Relaxed structures from a DFT study of an adlayer of CN on Co/Si-terminated CoSi(100)

They can include metastable forms and reference structures, such as a clean host or a free molecule. Learned potentials proposed many of the starting structures, and made any amorphous part.

A slab (CCo48NSi48), relaxed in rev-vdW-DF2 with the first 48 atoms held:
98
Lattice="12.4992 0 0 -3.1248 9.3744 0 0 0 25" pbc="T T F"
Co 0 2.219 6
Co 6.25 2.219 6
Co 3.125 5.344 6
Co 9.374 5.344 6
Co 0 8.469 6
Co 6.25 8.469 6
Si 0.983 0 6.055
Si 7.232 0 6.055
Si 4.107 3.125 6.055
Si 10.357 3.125 6.055
Si 0.983 6.25 6.055
Si 7.232 6.25 6.055
Si 4.687 0.58 6.874
Si 10.937 0.58 6.874
Co 2.468 1.562 6.929
Co 8.718 1.562 6.929
Si 1.562 3.704 6.874
Si 7.812 3.704 6.874
Co -0.657 4.687 6.929
Co 5.593 4.687 6.929
Si -1.562 6.829 6.874
Si 4.687 6.829 6.874
Co 2.468 7.812 6.929
Co 8.718 7.812 6.929
Co 4.687 2.468 8.21
Co 10.937 2.468 8.21
Co 1.562 5.593 8.21
Co 7.812 5.593 8.21
Co -1.562 8.718 8.21
Co 4.687 8.718 8.21
Si 0.58 1.562 8.264
Si 6.829 1.562 8.264
Si 3.704 4.687 8.264
Si 9.954 4.687 8.264
Si 0.58 7.812 8.264
Si 6.829 7.812 8.264
Co 5.344 0 9.139
Co 11.594 0 9.139
Si 3.125 0.983 9.084
Si 9.374 0.983 9.084
Co 2.219 3.125 9.139
Co 8.469 3.125 9.139
Si 0 4.107 9.084
Si 6.25 4.107 9.084
Co -0.906 6.25 9.139
Co 5.344 6.25 9.139
Si 3.125 7.232 9.084
Si 9.374 7.232 9.084
Co 0.017 2.215 10.42
Co 6.259 2.217 10.427
Co 3.14 5.342 10.426
Co 9.39 5.354 10.433
Co 0.009 8.464 10.422
Co 6.259 8.466 10.422
Si 7.232 0 10.493
Si 4.108 3.123 10.495
Si 10.36 3.121 10.482
Si 0.986 6.248 10.491
Si 7.237 6.255 10.498
Si -2.15 9.367 10.507
Si 4.689 0.568 11.302
Si 10.946 0.575 11.303
Co 2.48 1.529 11.315
Co 8.725 1.548 11.302
Si 1.576 3.687 11.301
Si 7.818 3.7 11.304
Co -0.634 4.649 11.304
Co 5.613 4.665 11.309
Si -1.542 6.812 11.298
Si 4.695 6.824 11.3
Co 2.485 7.786 11.31
Co 8.729 7.795 11.372
Co 4.73 2.485 12.612
Co 10.977 2.492 12.595
Co 1.619 5.608 12.604
Co 7.871 5.614 12.615
Co -1.547 8.7 12.618
Co 4.734 8.752 12.616
Si 6.854 1.549 12.844
Si 3.742 4.668 12.846
Si 9.989 4.66 12.837
Si 0.601 7.796 12.843
Si 6.85 7.806 12.812
Si 0.6 1.528 12.863
Co 2.218 3.064 13.403
Co 8.455 3.08 13.423
Co -0.87 6.167 13.385
Co 5.341 6.205 13.401
Co 2.208 9.319 13.405
Si 3.209 0.929 13.467
Si 9.446 0.977 13.466
Si 0.112 4.044 13.453
Si 6.343 4.082 13.468
Si 3.228 7.196 13.464
Co 8.41 9.366 13.512
Si 9.518 7.079 13.589
C 8.701 8.392 15.024
N 9.101 7.346 15.492

A slab (CCo48NSi48), relaxed in rev-vdW-DF2 with the first 48 atoms held:
98
Lattice="12.4992 0 0 -3.1248 9.3744 0 0 0 25" pbc="T T F"
Co 0 2.219 6
Co 6.25 2.219 6
Co 3.125 5.344 6
Co 9.374 5.344 6
Co 0 8.469 6
Co 6.25 8.469 6
Si 0.983 0 6.055
Si 7.232 0 6.055
Si 4.107 3.125 6.055
Si 10.357 3.125 6.055
Si 0.983 6.25 6.055
Si 7.232 6.25 6.055
Si 4.687 0.58 6.874
Si 10.937 0.58 6.874
Co 2.468 1.562 6.929
Co 8.718 1.562 6.929
Si 1.562 3.704 6.874
Si 7.812 3.704 6.874
Co -0.657 4.687 6.929
Co 5.593 4.687 6.929
Si -1.562 6.829 6.874
Si 4.687 6.829 6.874
Co 2.468 7.812 6.929
Co 8.718 7.812 6.929
Co 4.687 2.468 8.21
Co 10.937 2.468 8.21
Co 1.562 5.593 8.21
Co 7.812 5.593 8.21
Co -1.562 8.718 8.21
Co 4.687 8.718 8.21
Si 0.58 1.562 8.264
Si 6.829 1.562 8.264
Si 3.704 4.687 8.264
Si 9.954 4.687 8.264
Si 0.58 7.812 8.264
Si 6.829 7.812 8.264
Co 5.344 0 9.139
Co 11.594 0 9.139
Si 3.125 0.983 9.084
Si 9.374 0.983 9.084
Co 2.219 3.125 9.139
Co 8.469 3.125 9.139
Si 0 4.107 9.084
Si 6.25 4.107 9.084
Co -0.906 6.25 9.139
Co 5.344 6.25 9.139
Si 3.125 7.232 9.084
Si 9.374 7.232 9.084
Co 0.017 2.216 10.418
Co 6.262 2.216 10.425
Co 3.135 5.344 10.429
Co 9.385 5.335 10.427
Co 0.013 8.463 10.427
Co 6.267 8.479 10.431
Si 7.24 0.002 10.493
Si 4.108 3.127 10.492
Si 10.353 3.115 10.493
Si 0.983 6.248 10.495
Si 7.233 6.246 10.484
Si -2.139 9.372 10.492
Si 4.689 0.572 11.299
Si 10.963 0.566 11.292
Co 2.488 1.536 11.309
Si 1.569 3.694 11.303
Si 7.822 3.694 11.329
Co -0.643 4.652 11.31
Co 5.601 4.674 11.303
Si -1.554 6.812 11.301
Si 4.693 6.828 11.305
Co 2.487 7.791 11.311
Co 8.736 7.776 11.303
Co 8.738 1.545 11.371
Co 4.738 2.505 12.615
Co 10.976 2.466 12.598
Co 1.6 5.612 12.614
Co 7.845 5.629 12.604
Co -1.513 8.731 12.606
Co 4.739 8.74 12.617
Si 0.611 1.548 12.843
Si 6.837 1.541 12.758
Si 9.955 4.649 12.812
Si 3.729 4.681 12.847
Si 0.607 7.787 12.845
Si 6.862 7.797 12.856
Co 2.214 3.072 13.405
Co -0.924 6.178 13.407
Co 5.326 6.214 13.421
Co 2.207 9.329 13.405
Co 8.495 9.31 13.387
Si 3.225 0.947 13.467
Si 9.511 0.869 13.546
Co 8.409 3.106 13.524
Si 0.088 4.049 13.462
Si 6.312 4.114 13.466
Si 3.213 7.206 13.469
Si 9.471 7.179 13.458
C 8.859 1.776 15.058
N 8.42 2.726 15.64

A slab (CCo48NSi48), relaxed in rev-vdW-DF2 with the first 48 atoms held:
98
Lattice="12.4992 0 0 -3.1248 9.3744 0 0 0 25" pbc="T T F"
Co 0 2.219 6
Co 6.25 2.219 6
Co 3.125 5.344 6
Co 9.374 5.344 6
Co 0 8.469 6
Co 6.25 8.469 6
Si 0.983 0 6.055
Si 7.232 0 6.055
Si 4.107 3.125 6.055
Si 10.357 3.125 6.055
Si 0.983 6.25 6.055
Si 7.232 6.25 6.055
Si 4.687 0.58 6.874
Si 10.937 0.58 6.874
Co 2.468 1.562 6.929
Co 8.718 1.562 6.929
Si 1.562 3.704 6.874
Si 7.812 3.704 6.874
Co -0.657 4.687 6.929
Co 5.593 4.687 6.929
Si -1.562 6.829 6.874
Si 4.687 6.829 6.874
Co 2.468 7.812 6.929
Co 8.718 7.812 6.929
Co 4.687 2.468 8.21
Co 10.937 2.468 8.21
Co 1.562 5.593 8.21
Co 7.812 5.593 8.21
Co -1.562 8.718 8.21
Co 4.687 8.718 8.21
Si 0.58 1.562 8.264
Si 6.829 1.562 8.264
Si 3.704 4.687 8.264
Si 9.954 4.687 8.264
Si 0.58 7.812 8.264
Si 6.829 7.812 8.264
Co 5.344 0 9.139
Co 11.594 0 9.139
Si 3.125 0.983 9.084
Si 9.374 0.983 9.084
Co 2.219 3.125 9.139
Co 8.469 3.125 9.139
Si 0 4.107 9.084
Si 6.25 4.107 9.084
Co -0.906 6.25 9.139
Co 5.344 6.25 9.139
Si 3.125 7.232 9.084
Si 9.374 7.232 9.084
Co 0.02 2.222 10.424
Co 6.257 2.222 10.421
Co 3.13 5.337 10.43
Co 9.377 5.34 10.408
Co 0.019 8.471 10.421
Co 6.262 8.47 10.425
Si 0.988 0.012 10.491
Si 7.229 0.006 10.497
Si 4.109 3.124 10.5
Si 10.362 3.112 10.507
Si 0.978 6.239 10.512
Si 7.227 6.253 10.473
Si 4.706 0.572 11.303
Si 10.944 0.564 11.298
Co 2.503 1.539 11.308
Co 8.722 1.547 11.322
Si 1.571 3.691 11.313
Si 7.817 3.682 11.317
Co 5.607 4.656 11.322
Si -1.547 6.848 11.266
Si 4.689 6.812 11.304
Co 2.481 7.781 11.314
Co 8.738 7.79 11.287
Co -0.642 4.642 11.355
Co 11.04 2.423 12.62
Co 4.764 2.492 12.622
Co 1.608 5.604 12.642
Co 7.817 5.623 12.573
Co 4.727 8.729 12.606
Co -1.503 8.755 12.604
Si 9.925 4.813 12.688
Si 3.736 4.665 12.845
Si 6.858 7.776 12.829
Si 0.655 1.52 12.854
Si 6.906 1.582 12.902
Si 0.63 7.814 12.883
Co -0.918 6.251 13.337
Co 2.22 3.071 13.415
Co 5.338 6.188 13.417
Co 2.241 9.338 13.393
Co 8.459 9.298 13.395
Si 9.448 0.877 13.459
Si 3.246 0.951 13.47
Co 8.602 3.121 13.507
Si 6.379 4.074 13.505
Si 3.217 7.193 13.473
Si 9.47 7.213 13.456
Si 0.105 4.074 13.584
C 10.104 3.236 14.513
N 11.319 3.315 14.724

A slab (CCo48NSi48), relaxed in rev-vdW-DF2 with the first 48 atoms held:
98
Lattice="12.4992 0 0 -3.1248 9.3744 0 0 0 25" pbc="T T F"
Co 0 2.219 6
Co 6.25 2.219 6
Co 3.125 5.344 6
Co 9.374 5.344 6
Co 0 8.469 6
Co 6.25 8.469 6
Si 0.983 0 6.055
Si 7.232 0 6.055
Si 4.107 3.125 6.055
Si 10.357 3.125 6.055
Si 0.983 6.25 6.055
Si 7.232 6.25 6.055
Si 4.687 0.58 6.874
Si 10.937 0.58 6.874
Co 2.468 1.562 6.929
Co 8.718 1.562 6.929
Si 1.562 3.704 6.874
Si 7.812 3.704 6.874
Co -0.657 4.687 6.929
Co 5.593 4.687 6.929
Si -1.562 6.829 6.874
Si 4.687 6.829 6.874
Co 2.468 7.812 6.929
Co 8.718 7.812 6.929
Co 4.687 2.468 8.21
Co 10.937 2.468 8.21
Co 1.562 5.593 8.21
Co 7.812 5.593 8.21
Co -1.562 8.718 8.21
Co 4.687 8.718 8.21
Si 0.58 1.562 8.264
Si 6.829 1.562 8.264
Si 3.704 4.687 8.264
Si 9.954 4.687 8.264
Si 0.58 7.812 8.264
Si 6.829 7.812 8.264
Co 5.344 0 9.139
Co 11.594 0 9.139
Si 3.125 0.983 9.084
Si 9.374 0.983 9.084
Co 2.219 3.125 9.139
Co 8.469 3.125 9.139
Si 0 4.107 9.084
Si 6.25 4.107 9.084
Co -0.906 6.25 9.139
Co 5.344 6.25 9.139
Si 3.125 7.232 9.084
Si 9.374 7.232 9.084
Co 0.011 2.213 10.423
Co 6.26 2.217 10.429
Co 3.135 5.342 10.425
Co 9.387 5.345 10.424
Co 0.017 8.467 10.426
Co 6.262 8.472 10.42
Si 0.982 0.002 10.489
Si 7.234 0.002 10.499
Si 4.105 3.125 10.492
Si 10.358 3.113 10.492
Si 0.986 6.249 10.495
Si 7.235 6.254 10.492
Si 4.693 0.572 11.306
Si 10.944 0.551 11.334
Co 2.481 1.535 11.309
Co 8.72 1.543 11.317
Si 1.565 3.691 11.303
Si 7.813 3.707 11.293
Co -0.642 4.653 11.304
Co 5.604 4.669 11.303
Si -1.548 6.812 11.302
Si 4.692 6.829 11.3
Co 2.496 7.791 11.312
Co 8.738 7.793 11.327
Co 10.945 2.44 12.598
Co 4.724 2.495 12.611
Co 1.606 5.609 12.611
Co 7.863 5.62 12.61
Co -1.506 8.73 12.595
Co 4.755 8.76 12.627
Si 3.729 4.673 12.848
Si 9.998 4.657 12.848
Si 0.617 7.792 12.839
Si 6.86 7.799 12.816
Si 0.6 1.522 12.86
Si 6.842 1.562 12.855
Co 2.202 3.069 13.405
Co 8.439 3.118 13.394
Co -0.891 6.181 13.399
Co 5.334 6.209 13.398
Co 2.209 9.325 13.412
Si 3.215 0.945 13.469
Si 0.08 4.038 13.46
Si 6.329 4.089 13.457
Si 9.511 7.149 13.489
Si 3.227 7.204 13.468
Co 8.544 9.212 13.501
Si 9.331 1.01 13.598
C 10.739 0.244 14.978
N 9.719 0.683 15.475

A slab (C6Co48N6Si48), relaxed in rev-vdW-DF2 with the first 48 atoms held:
108
Lattice="12.4992 0 0 -3.1248 9.3744 0 0 0 25" pbc="T T F"
Co 0 2.219 6
Co 6.25 2.219 6
Co 3.125 5.344 6
Co 9.374 5.344 6
Co 0 8.469 6
Co 6.25 8.469 6
Si 0.983 0 6.055
Si 7.232 0 6.055
Si 4.107 3.125 6.055
Si 10.357 3.125 6.055
Si 0.983 6.25 6.055
Si 7.232 6.25 6.055
Si 4.687 0.58 6.874
Si 10.937 0.58 6.874
Co 2.468 1.562 6.929
Co 8.718 1.562 6.929
Si 1.562 3.704 6.874
Si 7.812 3.704 6.874
Co -0.657 4.687 6.929
Co 5.593 4.687 6.929
Si -1.562 6.829 6.874
Si 4.687 6.829 6.874
Co 2.468 7.812 6.929
Co 8.718 7.812 6.929
Co 4.687 2.468 8.21
Co 10.937 2.468 8.21
Co 1.562 5.593 8.21
Co 7.812 5.593 8.21
Co -1.562 8.718 8.21
Co 4.687 8.718 8.21
Si 0.58 1.562 8.264
Si 6.829 1.562 8.264
Si 3.704 4.687 8.264
Si 9.954 4.687 8.264
Si 0.58 7.812 8.264
Si 6.829 7.812 8.264
Co 5.344 0 9.139
Co 11.594 0 9.139
Si 3.125 0.983 9.084
Si 9.374 0.983 9.084
Co 2.219 3.125 9.139
Co 8.469 3.125 9.139
Si 0 4.107 9.084
Si 6.25 4.107 9.084
Co -0.906 6.25 9.139
Co 5.344 6.25 9.139
Si 3.125 7.232 9.084
Si 9.374 7.232 9.084
Co 0.006 2.224 10.42
Co 6.252 2.235 10.416
Co 3.138 5.351 10.417
Co 9.379 5.352 10.399
Co 0.022 8.485 10.412
Co 6.26 8.466 10.402
Si 0.987 0.002 10.494
Si 7.223 0 10.503
Si 4.104 3.119 10.512
Si 10.354 3.101 10.519
Si 0.987 6.244 10.501
Si 7.222 6.242 10.491
Si 10.929 0.525 11.316
Si 4.707 0.565 11.307
Co 2.493 1.536 11.349
Co 8.711 1.529 11.326
Si 1.563 3.683 11.321
Si 7.815 3.671 11.311
Co -0.64 4.642 11.343
Si -1.541 6.826 11.289
Si 4.698 6.801 11.3
Co 8.735 7.776 11.302
Co 5.612 4.644 11.364
Co 2.486 7.78 11.35
Co 11.001 2.354 12.617
Co 4.726 2.456 12.614
Co 1.63 5.606 12.599
Co 7.834 5.596 12.585
Co -1.511 8.698 12.575
Co 4.714 8.704 12.59
Si 9.946 4.816 12.676
Si 0.65 1.494 12.815
Si 3.726 4.64 12.838
Si 0.617 7.793 12.838
Si 6.84 7.769 12.804
Si 6.854 1.574 12.927
Co 8.605 3.114 13.442
Co -0.82 6.135 13.421
Co 8.54 9.209 13.434
Co 2.177 3.073 13.503
Co 5.36 6.168 13.455
Co 2.24 9.309 13.46
Si 3.269 0.838 13.631
Si 9.271 0.879 13.586
Si 3.272 7.09 13.631
Si 6.442 3.971 13.662
Si 0.123 4.074 13.657
Si 9.413 7.176 13.65
C 10.101 3.17 14.465
N 11.328 3.163 14.631
C 10.703 0.107 14.919
C 2.39 2.106 15.028
C 5.586 5.274 15.027
C -1.69 6.399 14.976
C 2.455 8.396 15.021
N 9.648 0.443 15.418
N 2.741 1.053 15.509
N 5.955 4.24 15.538
N 9.783 6.726 15.528
N 2.777 7.336 15.51

A slab (C6Co48N6Si48), relaxed in rev-vdW-DF2 with the first 48 atoms held:
108
Lattice="12.4992 0 0 -3.1248 9.3744 0 0 0 25" pbc="T T F"
Co 0 2.219 6
Co 6.25 2.219 6
Co 3.125 5.344 6
Co 9.374 5.344 6
Co 0 8.469 6
Co 6.25 8.469 6
Si 0.983 0 6.055
Si 7.232 0 6.055
Si 4.107 3.125 6.055
Si 10.357 3.125 6.055
Si 0.983 6.25 6.055
Si 7.232 6.25 6.055
Si 4.687 0.58 6.874
Si 10.937 0.58 6.874
Co 2.468 1.562 6.929
Co 8.718 1.562 6.929
Si 1.562 3.704 6.874
Si 7.812 3.704 6.874
Co -0.657 4.687 6.929
Co 5.593 4.687 6.929
Si -1.562 6.829 6.874
Si 4.687 6.829 6.874
Co 2.468 7.812 6.929
Co 8.718 7.812 6.929
Co 4.687 2.468 8.21
Co 10.937 2.468 8.21
Co 1.562 5.593 8.21
Co 7.812 5.593 8.21
Co -1.562 8.718 8.21
Co 4.687 8.718 8.21
Si 0.58 1.562 8.264
Si 6.829 1.562 8.264
Si 3.704 4.687 8.264
Si 9.954 4.687 8.264
Si 0.58 7.812 8.264
Si 6.829 7.812 8.264
Co 5.344 0 9.139
Co 11.594 0 9.139
Si 3.125 0.983 9.084
Si 9.374 0.983 9.084
Co 2.219 3.125 9.139
Co 8.469 3.125 9.139
Si 0 4.107 9.084
Si 6.25 4.107 9.084
Co -0.906 6.25 9.139
Co 5.344 6.25 9.139
Si 3.125 7.232 9.084
Si 9.374 7.232 9.084
Co 0.021 2.239 10.41
Co 6.259 2.205 10.41
Co 3.127 5.354 10.415
Co 9.381 5.35 10.422
Co 0.008 8.475 10.417
Co 6.258 8.479 10.399
Si 4.102 3.122 10.499
Si 10.359 3.133 10.503
Si 0.973 6.247 10.501
Si 7.237 6.226 10.519
Si -2.141 9.364 10.505
Si 4.106 9.372 10.482
Si 4.688 0.532 11.338
Si 10.968 0.583 11.289
Co 2.485 1.534 11.322
Co 8.749 1.526 11.311
Si 7.802 3.639 11.311
Si 1.571 3.678 11.325
Co -0.642 4.674 11.338
Co 5.58 4.657 11.324
Si 4.695 6.799 11.316
Co 2.495 7.777 11.332
Co 8.726 7.796 11.31
Si -1.609 6.799 11.359
Co 4.709 2.432 12.592
Co 10.994 2.454 12.596
Co 7.86 5.444 12.603
Co 1.595 5.556 12.594
Co -1.504 8.712 12.616
Co 4.742 8.741 12.585
Si 6.858 7.93 12.677
Si 6.838 1.504 12.804
Si 0.624 1.553 12.827
Si 0.618 7.758 12.819
Si 10.017 4.622 12.867
Si 3.743 4.691 12.916
Co 8.534 2.947 13.444
Co 2.302 2.993 13.454
Co -0.874 6.146 13.49
Co 5.456 6.255 13.472
Si 3.275 7.134 13.522
Co 2.306 9.18 13.5
Co 8.562 9.286 13.461
Si 6.141 4.003 13.584
Si 3.132 0.909 13.651
Si 9.416 0.925 13.651
Si -0.011 4.068 13.655
Si 9.62 7.438 14.14
C 7.023 6.294 14.392
N 8.257 6.276 14.53
C 7.57 3.232 14.924
C 4.516 0.121 15.018
C 10.787 0.169 14.995
C 1.401 3.278 14.98
C -1.318 6.632 15.174
N 6.518 3.58 15.421
N 3.487 0.494 15.534
N 0.373 3.625 15.519
N 9.761 0.473 15.557
N -2.03 7.258 15.919

A slab (C6Co48N6Si48), relaxed in rev-vdW-DF2 with the first 48 atoms held:
108
Lattice="12.4992 0 0 -3.1248 9.3744 0 0 0 25" pbc="T T F"
Co 0 2.219 6
Co 6.25 2.219 6
Co 3.125 5.344 6
Co 9.374 5.344 6
Co 0 8.469 6
Co 6.25 8.469 6
Si 0.983 0 6.055
Si 7.232 0 6.055
Si 4.107 3.125 6.055
Si 10.357 3.125 6.055
Si 0.983 6.25 6.055
Si 7.232 6.25 6.055
Si 4.687 0.58 6.874
Si 10.937 0.58 6.874
Co 2.468 1.562 6.929
Co 8.718 1.562 6.929
Si 1.562 3.704 6.874
Si 7.812 3.704 6.874
Co -0.657 4.687 6.929
Co 5.593 4.687 6.929
Si -1.562 6.829 6.874
Si 4.687 6.829 6.874
Co 2.468 7.812 6.929
Co 8.718 7.812 6.929
Co 4.687 2.468 8.21
Co 10.937 2.468 8.21
Co 1.562 5.593 8.21
Co 7.812 5.593 8.21
Co -1.562 8.718 8.21
Co 4.687 8.718 8.21
Si 0.58 1.562 8.264
Si 6.829 1.562 8.264
Si 3.704 4.687 8.264
Si 9.954 4.687 8.264
Si 0.58 7.812 8.264
Si 6.829 7.812 8.264
Co 5.344 0 9.139
Co 11.594 0 9.139
Si 3.125 0.983 9.084
Si 9.374 0.983 9.084
Co 2.219 3.125 9.139
Co 8.469 3.125 9.139
Si 0 4.107 9.084
Si 6.25 4.107 9.084
Co -0.906 6.25 9.139
Co 5.344 6.25 9.139
Si 3.125 7.232 9.084
Si 9.374 7.232 9.084
Co 0.009 2.224 10.423
Co 6.259 2.233 10.411
Co 3.133 5.347 10.423
Co 9.38 5.353 10.4
Co 0.023 8.482 10.41
Co 6.257 8.464 10.402
Si 0.99 0 10.488
Si 4.109 3.12 10.498
Si 10.354 3.104 10.516
Si 0.985 6.243 10.502
Si 7.223 6.242 10.491
Si 4.099 9.373 10.503
Si 10.921 0.525 11.314
Si 4.714 0.568 11.298
Co 8.712 1.529 11.324
Si 1.563 3.676 11.348
Si 7.817 3.671 11.312
Co -0.641 4.643 11.347
Si -1.54 6.829 11.289
Si 4.695 6.803 11.299
Co 8.731 7.779 11.305
Co 2.5 1.539 11.351
Co 5.614 4.644 11.356
Co 2.481 7.782 11.355
Co 11.002 2.358 12.612
Co 4.745 2.47 12.593
Co 1.621 5.613 12.608
Co 7.831 5.596 12.588
Co -1.521 8.701 12.575
Co 4.706 8.704 12.595
Si 9.943 4.819 12.678
Si 0.631 1.485 12.764
Si 3.713 4.633 12.796
Si 0.611 7.801 12.843
Si 6.83 7.763 12.806
Si 6.859 1.577 12.926
Co 8.607 3.116 13.446
Co -0.829 6.146 13.421
Co 8.527 9.211 13.439
Co 2.166 3.063 13.521
Co 5.346 6.162 13.454
Co 2.225 9.325 13.465
Si 3.263 0.875 13.571
Si 9.272 0.879 13.586
Si 3.26 7.087 13.637
Si 6.438 3.971 13.658
Si 0.106 4.091 13.657
Si 9.407 7.178 13.65
C 10.105 3.173 14.466
N 11.329 3.173 14.644
C 10.691 0.108 14.928
C 5.573 5.264 15.03
C -1.697 6.404 14.979
C 2.454 8.413 15.022
C 2.566 1.74 15.083
N 9.636 0.446 15.425
N 5.946 4.23 15.538
N 9.777 6.731 15.533
N 2.776 7.352 15.51
N 2.048 2.686 15.604

A slab (C6Co48N6Si48), relaxed in rev-vdW-DF2 with the first 48 atoms held:
108
Lattice="12.4992 0 0 -3.1248 9.3744 0 0 0 25" pbc="T T F"
Co 0 2.219 6
Co 6.25 2.219 6
Co 3.125 5.344 6
Co 9.374 5.344 6
Co 0 8.469 6
Co 6.25 8.469 6
Si 0.983 0 6.055
Si 7.232 0 6.055
Si 4.107 3.125 6.055
Si 10.357 3.125 6.055
Si 0.983 6.25 6.055
Si 7.232 6.25 6.055
Si 4.687 0.58 6.874
Si 10.937 0.58 6.874
Co 2.468 1.562 6.929
Co 8.718 1.562 6.929
Si 1.562 3.704 6.874
Si 7.812 3.704 6.874
Co -0.657 4.687 6.929
Co 5.593 4.687 6.929
Si -1.562 6.829 6.874
Si 4.687 6.829 6.874
Co 2.468 7.812 6.929
Co 8.718 7.812 6.929
Co 4.687 2.468 8.21
Co 10.937 2.468 8.21
Co 1.562 5.593 8.21
Co 7.812 5.593 8.21
Co -1.562 8.718 8.21
Co 4.687 8.718 8.21
Si 0.58 1.562 8.264
Si 6.829 1.562 8.264
Si 3.704 4.687 8.264
Si 9.954 4.687 8.264
Si 0.58 7.812 8.264
Si 6.829 7.812 8.264
Co 5.344 0 9.139
Co 11.594 0 9.139
Si 3.125 0.983 9.084
Si 9.374 0.983 9.084
Co 2.219 3.125 9.139
Co 8.469 3.125 9.139
Si 0 4.107 9.084
Si 6.25 4.107 9.084
Co -0.906 6.25 9.139
Co 5.344 6.25 9.139
Si 3.125 7.232 9.084
Si 9.374 7.232 9.084
Co 0.009 2.226 10.425
Co 6.256 2.227 10.42
Co 3.135 5.344 10.421
Co 9.378 5.352 10.401
Co 0.027 8.483 10.417
Co 6.264 8.465 10.4
Si 0.99 0.003 10.485
Si 4.108 3.118 10.497
Si 10.354 3.105 10.514
Si 0.989 6.242 10.495
Si 7.224 6.242 10.491
Si 4.103 9.371 10.488
Si 10.925 0.528 11.314
Si 4.721 0.56 11.329
Co 8.714 1.527 11.321
Si 1.565 3.679 11.346
Si 7.815 3.675 11.309
Co -0.644 4.647 11.35
Si -1.545 6.828 11.287
Si 4.702 6.804 11.29
Co 8.733 7.78 11.305
Co 2.5 1.54 11.353
Co 5.609 4.648 11.36
Co 2.489 7.785 11.357
Co 10.995 2.362 12.614
Co 4.733 2.479 12.6
Co 1.611 5.614 12.604
Co 7.82 5.596 12.593
Co -1.523 8.704 12.573
Co 4.719 8.713 12.576
Si 9.934 4.818 12.676
Si 0.628 1.494 12.765
Si 3.707 4.641 12.804
Si 0.593 7.796 12.787
Si 6.835 7.766 12.805
Si 6.843 1.565 12.857
Co 8.595 3.111 13.445
Co -0.839 6.147 13.429
Co 8.528 9.215 13.44
Co 2.163 3.07 13.518
Co 5.334 6.179 13.461
Co 2.212 9.317 13.501
Si 3.245 0.891 13.576
Si 9.264 0.877 13.582
Si 3.253 7.115 13.575
Si 6.423 3.964 13.656
Si 0.102 4.091 13.652
Si 9.404 7.181 13.652
C 10.094 3.171 14.469
N 11.319 3.174 14.64
C 10.687 0.109 14.924
C 5.573 5.274 15.027
C -1.706 6.407 14.989
C 2.556 1.756 15.092
C 2.6 8.013 15.085
N 9.629 0.442 15.418
N 5.947 4.239 15.532
N 9.767 6.736 15.539
N 2.049 2.707 15.612
N 2.133 8.994 15.59

A slab (C8Co48N8Si48), relaxed in rev-vdW-DF2 with the first 48 atoms held:
112
Lattice="12.4992 0 0 -3.1248 9.3744 0 0 0 25" pbc="T T F"
Co 0 2.219 6
Co 6.25 2.219 6
Co 3.125 5.344 6
Co 9.374 5.344 6
Co 0 8.469 6
Co 6.25 8.469 6
Si 0.983 0 6.055
Si 7.232 0 6.055
Si 4.107 3.125 6.055
Si 10.357 3.125 6.055
Si 0.983 6.25 6.055
Si 7.232 6.25 6.055
Si 4.687 0.58 6.874
Si 10.937 0.58 6.874
Co 2.468 1.562 6.929
Co 8.718 1.562 6.929
Si 1.562 3.704 6.874
Si 7.812 3.704 6.874
Co -0.657 4.687 6.929
Co 5.593 4.687 6.929
Si -1.562 6.829 6.874
Si 4.687 6.829 6.874
Co 2.468 7.812 6.929
Co 8.718 7.812 6.929
Co 4.687 2.468 8.21
Co 10.937 2.468 8.21
Co 1.562 5.593 8.21
Co 7.812 5.593 8.21
Co -1.562 8.718 8.21
Co 4.687 8.718 8.21
Si 0.58 1.562 8.264
Si 6.829 1.562 8.264
Si 3.704 4.687 8.264
Si 9.954 4.687 8.264
Si 0.58 7.812 8.264
Si 6.829 7.812 8.264
Co 5.344 0 9.139
Co 11.594 0 9.139
Si 3.125 0.983 9.084
Si 9.374 0.983 9.084
Co 2.219 3.125 9.139
Co 8.469 3.125 9.139
Si 0 4.107 9.084
Si 6.25 4.107 9.084
Co -0.906 6.25 9.139
Co 5.344 6.25 9.139
Si 3.125 7.232 9.084
Si 9.374 7.232 9.084
Co 0.01 2.236 10.409
Co 6.254 2.202 10.405
Co 3.129 5.343 10.406
Co 9.396 5.359 10.416
Co -0.005 8.484 10.414
Co 6.255 8.471 10.428
Si 4.104 3.118 10.487
Si 10.356 3.135 10.51
Si 7.244 6.246 10.521
Si 0.971 6.259 10.485
Si 4.112 9.341 10.512
Si -2.151 9.372 10.497
Si 4.684 0.536 11.331
Si 10.933 0.59 11.314
Co 2.483 1.543 11.316
Co 8.738 1.523 11.317
Si 1.563 3.679 11.304
Si 7.824 3.664 11.275
Co 5.591 4.649 11.332
Co -0.63 4.687 11.329
Si 4.677 6.74 11.325
Co 2.445 7.799 11.334
Co 8.735 7.819 11.328
Si -1.607 6.803 11.357
Co 4.695 2.413 12.597
Co 11.005 2.477 12.608
Co 7.899 5.452 12.579
Co 1.594 5.562 12.572
Co 4.713 8.527 12.608
Co -1.508 8.717 12.609
Si 6.843 1.634 12.675
Si 6.895 7.948 12.726
Si 0.619 1.578 12.795
Si 3.735 4.645 12.802
Si 0.607 7.812 12.804
Si 10.049 4.659 12.87
Co 8.566 2.999 13.434
Co 2.282 3.011 13.453
Co -0.835 6.161 13.486
Co 8.556 9.347 13.507
Si 3.063 0.938 13.628
Si 6.173 3.93 13.618
Si 0.014 4.078 13.649
Co 5.493 6.112 13.629
Si 2.98 7.077 13.601
Co 2.363 9.29 13.667
Si 9.691 1.231 14.159
C 7.169 6.33 14.238
Si 9.686 7.519 14.173
C 7.159 0.042 14.314
N 8.371 0.005 14.539
N 8.382 6.281 14.497
C 7.641 3.273 14.935
C 1.398 3.299 14.994
C 4.354 6.322 14.998
C 4.361 0.144 15.056
C 11.246 0.462 15.186
C -1.262 6.654 15.17
N 0.371 3.648 15.532
N 6.596 3.558 15.483
N 3.306 6.646 15.498
N 3.332 0.48 15.575
N -1.958 7.301 15.915
N 10.539 1.067 15.954
